Relaxed surfaces of ThYB5 (C2/c)

Miller indices refer to the conventional cell with roughly a = 14.9 Å, b = 7.2 Å, c = 7.2 Å, beta = 108.9°. A slab's termination, or an adsorbate's site, needn't be the most stable one. Unless it was free, the lattice is the bulk crystal's, which may come from another functional.

A (31-1) slab (60 B, 12 Th and 12 Y atoms), relaxed in r2SCAN:
84
Lattice="9.338 0 0 -1.0988 10.1613 0 0 0 26.1855" pbc="T T F"
B 6.639 1.679 7.948
B 5.819 8.858 8.009
Y -0.243 2.329 8.137
B 5.208 2.523 8.098
Th -0.902 8.748 8.055
Y 3.551 10.072 8.094
B 6.698 3.31 8.166
B 6.22 7.278 8.23
B 4.62 7.729 8.205
B 7.362 0.252 8.53
Th 4.795 5.096 8.731
B 3.755 2.476 8.914
B 3.129 7.526 8.925
B 7.535 4.467 9.157
B 7.322 6.317 9.167
B 1.755 8.381 9.24
B 2.36 3.278 9.252
Th 0.872 5.726 9.438
B 8.618 0.386 9.927
B 1.038 3.128 10.276
B 8.628 3.66 10.297
B 8.174 7.352 10.311
B 0.476 8.247 10.3
Y 2.105 0.721 10.438
B 9.063 1.922 10.642
Th 6.306 2.105 10.578
Y 5.749 8.46 10.578
B 8.282 9.134 10.618
B 0.397 4.164 11.648
B 0.05 7.082 11.662
Th 3.126 3.977 11.848
Y 7.299 5.343 11.802
Y 2.553 7.795 11.897
B 0.827 2.439 11.974
B 8.435 2.971 12.001
B 7.844 7.976 11.983
B 0.121 8.846 11.982
B 0.852 5.683 12.362
Th 8.606 0.391 12.86
B 1.893 1.574 13.084
B 7.159 2.876 13.081
B 5.612 3.535 13.059
B 6.596 7.924 13.126
B 5.05 8.583 13.105
B 0.977 9.885 13.101
Th 4.701 0.906 13.326
B 2.019 5.776 13.823
B 2.75 2.613 14.203
B 4.364 3.483 14.202
B 3.773 8.488 14.185
B 2.043 9.02 14.212
Y 0.317 3.664 14.289
Th -0.256 7.482 14.337
Y 4.909 6.116 14.384
B 2.821 4.377 14.523
B 2.474 7.294 14.537
B 3.145 9.537 15.544
B 3.926 2.325 15.568
Y 6.459 2.999 15.607
Th 5.903 9.354 15.608
Y 1.864 0.576 15.748
B 2.394 3.212 15.886
B 4.034 4.107 15.875
B 3.58 7.799 15.889
B 1.832 8.331 15.909
B 4.689 0.911 16.259
Th 1.998 5.733 16.747
B 1.116 3.078 16.946
B 0.511 8.181 16.934
B 4.887 5.142 17.019
B 4.673 6.992 17.028
B -0.259 3.933 17.261
B -0.884 8.983 17.272
Th 7.414 6.363 17.455
B 5.945 1.046 17.656
B 7.589 3.73 17.98
B 5.988 4.181 17.955
B 5.51 8.149 18.019
Y 3.113 9.13 18.048
Y 8.657 1.387 18.091
Th 3.773 2.71 18.131
B 7.001 8.936 18.087
B 6.39 2.601 18.176
B 5.57 9.78 18.238

A (100) slab (40 B, 8 Th and 8 Y atoms), relaxed in r2SCAN:
56
Lattice="7.2021 0 0 0 7.2518 0 0 0 28.6028" pbc="T T F"
B 1.864 0.219 7.904
B 5.338 3.845 7.904
Th 3.189 2.451 8.724
Th 4.013 6.077 8.724
Y 6.784 1.63 8.941
Y 0.418 5.256 8.941
B 1.774 0.219 9.511
B 5.428 3.845 9.511
B 3.056 0.507 10.782
B 4.751 0.889 10.752
B 1.541 1.484 10.784
B 5.115 2.611 10.802
B 1.152 3.199 10.769
B 6.643 3.586 10.798
B 4.147 4.133 10.782
B 2.451 4.515 10.752
B 5.661 5.11 10.784
B 2.087 6.237 10.802
B 6.05 6.825 10.769
B 0.56 7.212 10.798
B 1.839 0.234 12.089
B 5.363 3.86 12.089
Y 3.132 2.471 12.607
Y 4.071 6.097 12.607
Th 6.8 1.645 12.729
Th 0.403 5.271 12.729
B 1.763 0.251 13.782
B 5.439 3.877 13.782
B 1.763 1.584 14.821
B 5.439 5.21 14.821
Th 6.8 0.19 15.873
Th 0.403 3.816 15.873
Y 4.071 2.99 15.996
Y 3.132 6.616 15.996
B 1.839 1.602 16.513
B 5.363 5.228 16.513
B 1.541 0.351 17.819
B 3.056 1.328 17.82
B 0.56 1.875 17.805
B 6.05 2.262 17.834
B 2.087 2.85 17.8
B 5.661 3.977 17.819
B 4.147 4.954 17.82
B 6.643 5.501 17.805
B 1.152 5.888 17.834
B 5.115 6.476 17.8
B 4.751 0.946 17.851
B 2.451 4.572 17.851
B 1.774 1.616 19.092
B 5.428 5.242 19.092
Y 6.784 0.205 19.662
Y 0.418 3.831 19.662
Th 4.013 3.01 19.879
Th 3.189 6.636 19.879
B 1.864 1.617 20.698
B 5.338 5.243 20.698

A (111) slab (60 B, 12 Th and 12 Y atoms), relaxed in r2SCAN:
84
Lattice="8.2095 0 0 -1.1623 10.1542 0 0 0 27.8464" pbc="T T F"
Th 0.952 9.889 7.897
B 8.041 1.028 8.108
B 1.013 2.194 8.117
B 0.392 7.266 8.058
B 7.173 8.108 8.061
B 7.664 2.608 8.419
B 7.159 6.478 8.375
Th 5.473 1.171 8.574
Y 4.733 7.453 8.685
B 6.546 9.585 8.719
B 2.478 2.373 8.839
Y 0.838 4.772 8.839
B 1.86 7.425 8.873
B 6.725 3.531 9.536
B 6.507 5.35 9.515
B 3.155 1.445 10.027
B 2.509 6.525 10.121
Y 4.096 4.084 10.274
B 5.539 9.444 10.308
Y 0.37 1.401 10.593
Th -0.3 7.791 10.655
B 6.095 2.48 10.803
B 5.647 6.191 10.782
B 4.493 1.617 11.045
B 3.926 6.658 11.03
B 6.07 0.696 11.118
B 5.253 7.913 11.142
Th 2.789 9.125 11.156
Th 7.231 4.486 12.227
B 5.116 2.749 12.315
B 4.761 5.688 12.3
B 6.696 1.827 12.384
B 6.08 6.947 12.42
B 5.099 0.966 12.63
B 4.351 7.405 12.649
Th 2.142 5.855 12.933
Y 2.692 1.995 13.055
B 4.468 4.153 13.125
Y 5.925 9.507 13.216
B -0.099 2.024 13.28
B -0.704 7.05 13.293
B 3.516 8.248 13.932
B 3.32 10.077 13.915
B 0.492 1.121 14.554
B -0.112 6.147 14.566
Y 0.911 8.819 14.63
B 3.53 4.018 14.721
Y 5.306 6.176 14.791
Th 5.857 2.316 14.913
B 3.647 0.766 15.198
B 2.899 7.205 15.217
B 1.918 1.224 15.426
B 3.238 2.483 15.546
B 2.882 5.422 15.531
B 1.302 6.344 15.463
Th 0.767 3.685 15.619
B 2.745 0.258 16.704
B 1.928 7.475 16.728
Th 4.047 9.201 16.691
B 4.072 1.514 16.817
B 3.506 6.555 16.802
B 1.903 5.691 17.044
B 2.351 1.98 17.064
Th 0.089 0.38 17.192
Y -0.581 6.77 17.253
B 1.297 8.882 17.538
Y 3.902 4.088 17.573
B 5.489 1.646 17.725
B 4.843 6.726 17.82
B 1.491 2.821 18.332
B 1.273 4.64 18.311
B 6.138 0.746 18.974
Y 7.161 3.399 19.007
B 5.52 5.798 19.007
B 0.29 8.741 19.127
Y 3.266 0.719 19.161
Th 2.525 7.001 19.272
B 0.334 5.564 19.428
B 0.84 1.694 19.471
B 6.985 5.978 19.73
B -0.043 7.143 19.738
B 0.826 0.064 19.785
B 7.607 0.905 19.789
Th 5.884 8.437 19.949

A (11-1) slab (60 B, 12 Th and 12 Y atoms), relaxed in r2SCAN with the first 34 atoms held:
84
Lattice="8.2095 0 0 -3.0535 8.8247 0 0 0 30.5606" pbc="T T F"
Th 1.29 3.373 12.625
Y 3.149 6.806 12.594
B 5.795 0.839 12.885
B 6.736 2.433 12.873
Th -0.022 8.723 13.133
Y 6.328 5.291 13.163
B 0.732 5.977 13.796
B -0.83 3.14 14.333
B 2.45 8.73 14.345
Th -0.07 0.515 14.577
B 0.111 4.622 14.728
B 1.584 7.179 14.732
B 2.169 2.134 15.011
Y 4.915 2.364 15.029
B 4.764 6.567 15.038
B 3.307 7.4 15.215
B 0.755 3.02 15.257
B 6.726 4.283 15.564
B 1.12 8.729 15.605
B 2.717 0.736 15.783
Y 2.566 4.939 15.791
B 5.311 5.169 15.809
B 5.896 0.125 16.088
B -0.84 2.682 16.092
Th -0.659 6.789 16.244
B 0.101 4.164 16.487
B 1.977 7.399 16.475
B 6.749 1.326 17.024
Y 1.152 2.013 17.657
Th 4.449 7.405 17.688
B 0.744 4.871 17.948
B 1.686 6.465 17.936
Y 4.332 0.498 18.226
Th 6.191 3.931 18.195
Th 5.267 4.6 8.036
B -0.491 5.779 8.083
B 0.32 7.103 8.13
Y 3.177 1.326 8.233
B 5.53 2.106 8.886
B 1.185 7.986 9.205
B -0.694 4.646 9.28
Th 1.925 5.341 9.426
B 5.164 0.611 9.615
B 6.651 3.141 9.636
B 1.606 2.536 10.024
B 4.166 6.972 10.016
B 0.151 3.349 10.122
Y -1.323 7.162 10.147
B 2.759 7.84 10.087
B 3.587 0.251 10.494
B 6.197 4.695 10.534
B 4.725 5.508 10.527
Y 7.577 0.914 10.674
B 2.168 1.127 10.684
B 1.181 7.488 11.03
B -0.305 4.893 11.051
Th 4.376 2.786 11.198
B 5.157 0.126 11.408
B 7.039 3.371 11.422
B 0.553 6.12 11.946
B 6.935 1.18 18.879
B 0.441 3.926 19.389
B 2.324 7.179 19.413
Th 3.102 4.515 19.589
B -0.415 2.405 19.768
B 3.254 8.641 19.805
B 5.314 6.155 20.141
Y -0.106 6.393 20.147
B 2.773 1.781 20.29
B 1.303 2.603 20.278
B 3.903 7.043 20.328
B -0.881 3.924 20.724
Y 0.537 0.177 20.802
B 5.884 4.751 20.796
B 1.688 8.299 20.781
B 3.314 0.326 20.861
B 0.838 4.162 21.14
B 2.33 6.695 21.176
Th 5.57 1.959 21.41
B 0.006 2.621 21.524
B 3.296 8.148 21.574
B 1.943 5.201 21.891
Y 4.27 5.902 22.572
Th 2.234 2.774 22.744
